Relaxed structures from a DFT study of a free-standing 1.84 nm thick (100) film of CoAl (Pm-3m); 13 atomic layers, both faces Al-terminated

They can include metastable forms, forms that only their symmetry keeps from distorting, and reference structures, such as a clean host or a free molecule. Many lattices were held, and may come from another functional.

A film (7 Al and 6 Co atoms), relaxed in PBEsol:
13
Lattice="2.8232 0 0 0 2.8232 0 0 0 31.9" pbc="T T F"
Al 1.412 1.412 7.461
Co 0 0 8.792
Al 1.412 1.412 10.279
Co 0 0 11.703
Al 1.412 1.412 13.119
Co 0 0 14.537
Al 1.412 1.412 15.95
Co 0 0 17.363
Al 1.412 1.412 18.781
Co 0 0 20.197
Al 1.412 1.412 21.621
Co 0 0 23.108
Al 1.412 1.412 24.439

A film (7 Al and 6 Co atoms, net moment 1.4 μB), relaxed in PBEsol:
13
Lattice="2.8232 0 0 0 2.8232 0 0 0 31.9" pbc="T T F"
Al 1.412 1.412 7.477
Co 0 0 8.79
Al 1.412 1.412 10.271
Co 0 0 11.701
Al 1.412 1.412 13.115
Co 0 0 14.536
Al 1.412 1.412 15.95
Co 0 0 17.364
Al 1.412 1.412 18.785
Co 0 0 20.199
Al 1.412 1.412 21.629
Co 0 0 23.11
Al 1.412 1.412 24.423
